Relaxed crystal structures

Gd5CuBi3 (P63/mcm), relaxed in r2SCAN+rVV10:
{"group": "P6_3/mcm", "cell": {"a": 9.346, "c": 6.466}, "sites": [["Gd", "4d", "1/3", "2/3", 0], ["Gd", "6g", 0.2566, 0, 0.25], ["Cu", "2b", 0, 0, 0], ["Bi", "6g", 0.6138, 0, 0.25]]}

Gd2CuGe6 (C2/m), relaxed in r2SCAN+rVV10:
{"group": "C2/m", "cell": {"a": 7.998, "b": 8.243, "c": 10.735, "beta": 100.71}, "sites": [["Gd", "8j", 0.4158, 0.2512, 0.1643], ["Cu", "4i", 0.1973, 0, 0.2902], ["Ge", "4i", 0.1457, 0, 0.0636], ["Ge", "4i", 0.6413, 0, 0.0819], ["Ge", "8j", 0.2213, 0.2764, 0.3849], ["Ge", "4i", 0.5002, 0, 0.3844], ["Ge", "4i", 0.9418, 0, 0.3845]]}

GdCuGa3 (I4mm), relaxed in r2SCAN+rVV10:
{"group": "I4mm", "cell": {"a": 4.098, "c": 10.454}, "sites": [["Gd", "2a", 0, 0, 0], ["Cu", "2a", 0, 0, 0.6291], ["Ga", "2a", 0, 0, 0.4062], ["Ga", "4b", 0, 0.5, 0.2509]]}

Gd2Cu5Ga12 (I4/mmm), relaxed in r2SCAN+rVV10:
{"group": "I4/mmm", "cell": {"a": 4.114, "c": 37.414}, "sites": [["Gd", "4e", 0, 0, 0.3222], ["Cu", "2a", 0, 0, 0], ["Cu", "4e", 0, 0, 0.4254], ["Cu", "4e", 0, 0, 0.1466], ["Ga", "8g", 0, 0.5, 0.0375], ["Ga", "8g", 0, 0.5, 0.1117], ["Ga", "4e", 0, 0, 0.2083], ["Ga", "4d", 0, 0.5, 0.25]]}

Li15Gd2Cu3 (P4/mmm), relaxed in r2SCAN+rVV10:
{"group": "P4/mmm", "cell": {"a": 3.408, "c": 34.324}, "sites": [["Cu", "1a", 0, 0, 0], ["Gd", "2h", 0.5, 0.5, 0.0517], ["Cu", "2g", 0, 0, 0.1016], ["Li", "2h", 0.5, 0.5, 0.1388], ["Li", "2g", 0, 0, 0.1834], ["Li", "2h", 0.5, 0.5, 0.2373], ["Li", "2g", 0, 0, 0.2897], ["Li", "2h", 0.5, 0.5, 0.342], ["Li", "2g", 0, 0, 0.3947], ["Li", "2h", 0.5, 0.5, 0.4471], ["Li", "1b", 0, 0, 0.5]]}

Li15Gd2Cu3 (P4/mmm), relaxed in PBE:
{"group": "P4/mmm", "cell": {"a": 3.446, "c": 33.202}, "sites": [["Cu", "1a", 0, 0, 0], ["Gd", "2h", 0.5, 0.5, 0.0542], ["Cu", "2g", 0, 0, 0.1068], ["Li", "2h", 0.5, 0.5, 0.1452], ["Li", "2g", 0, 0, 0.1908], ["Li", "2h", 0.5, 0.5, 0.2438], ["Li", "2g", 0, 0, 0.295], ["Li", "2h", 0.5, 0.5, 0.3465], ["Li", "2g", 0, 0, 0.3981], ["Li", "2h", 0.5, 0.5, 0.4491], ["Li", "1b", 0, 0, 0.5]]}

Gd2Mn7Bi9 (P-3m1), relaxed in r2SCAN+rVV10:
{"group": "P-3m1", "cell": {"a": 4.344, "c": 28.189}, "sites": [["Bi", "1a", 0, 0, 0], ["Gd", "2d", "1/3", "2/3", 0.0669], ["Bi", "2d", "1/3", "2/3", 0.8648], ["Mn", "2c", 0, 0, 0.183], ["Bi", "2d", "1/3", "2/3", 0.2402], ["Mn", "2c", 0, 0, 0.2909], ["Bi", "2d", "1/3", "2/3", 0.6577], ["Mn", "2c", 0, 0, 0.3957], ["Bi", "2d", "1/3", "2/3", 0.4484], ["Mn", "1b", 0, 0, 0.5]]}

Gd2Mg8Bi7 (R-3m), relaxed in PBE:
{"group": "R-3m", "cell": {"a": 4.719, "c": 78.508}, "sites": [["Bi", "3a", 0, 0, 0], ["Gd", "6c", 0, 0, 0.3552], ["Bi", "6c", 0, 0, 0.7126], ["Mg", "6c", 0, 0, 0.06], ["Mg", "6c", 0, 0, 0.7516], ["Bi", "6c", 0, 0, 0.0983], ["Mg", "6c", 0, 0, 0.4531], ["Bi", "6c", 0, 0, 0.8067], ["Mg", "6c", 0, 0, 0.1546]]}

Gd2Mg8Bi7 (R-3m), relaxed in r2SCAN+rVV10:
{"group": "R-3m", "cell": {"a": 4.653, "c": 77.584}, "sites": [["Bi", "3a", 0, 0, 0], ["Gd", "6c", 0, 0, 0.3549], ["Bi", "6c", 0, 0, 0.7125], ["Mg", "6c", 0, 0, 0.0595], ["Mg", "6c", 0, 0, 0.7513], ["Bi", "6c", 0, 0, 0.0979], ["Mg", "6c", 0, 0, 0.4529], ["Bi", "6c", 0, 0, 0.8069], ["Mg", "6c", 0, 0, 0.1544]]}

Gd3Mg8Bi8 (R-3m), relaxed in r2SCAN+rVV10:
{"group": "R-3m", "cell": {"a": 4.636, "c": 88.367}, "sites": [["Gd", "3a", 0, 0, 0], ["Bi", "6c", 0, 0, 0.6866], ["Gd", "6c", 0, 0, 0.3721], ["Bi", "6c", 0, 0, 0.0604], ["Mg", "6c", 0, 0, 0.7392], ["Mg", "6c", 0, 0, 0.0944], ["Bi", "6c", 0, 0, 0.7728], ["Mg", "6c", 0, 0, 0.4586], ["Bi", "6c", 0, 0, 0.1434], ["Mg", "6c", 0, 0, 0.8226]]}

Li5GdBi3 (R-3m), relaxed in PBE:
{"group": "R-3m", "cell": {"a": 4.658, "c": 68.387}, "sites": [["Bi", "3a", 0, 0, 0], ["Gd", "6c", 0, 0, 0.3597], ["Bi", "6c", 0, 0, 0.7193], ["Li", "6c", 0, 0, 0.0648], ["Li", "6c", 0, 0, 0.4148], ["Li", "6c", 0, 0, 0.7633], ["Bi", "6c", 0, 0, 0.1071], ["Li", "6c", 0, 0, 0.4581], ["Li", "6c", 0, 0, 0.1499], ["Bi", "3b", 0, 0, 0.5]]}

Gd3Mn7Bi10 (R-3m), relaxed in r2SCAN+rVV10:
{"group": "R-3m", "cell": {"a": 4.333, "c": 96.974}, "sites": [["Gd", "3a", 0, 0, 0], ["Bi", "6c", 0, 0, 0.6862], ["Gd", "6c", 0, 0, 0.3721], ["Bi", "6c", 0, 0, 0.0596], ["Mn", "6c", 0, 0, 0.4076], ["Bi", "6c", 0, 0, 0.7572], ["Mn", "6c", 0, 0, 0.4388], ["Bi", "6c", 0, 0, 0.1206], ["Mn", "6c", 0, 0, 0.4695], ["Bi", "6c", 0, 0, 0.8181], ["Mn", "3b", 0, 0, 0.5]]}
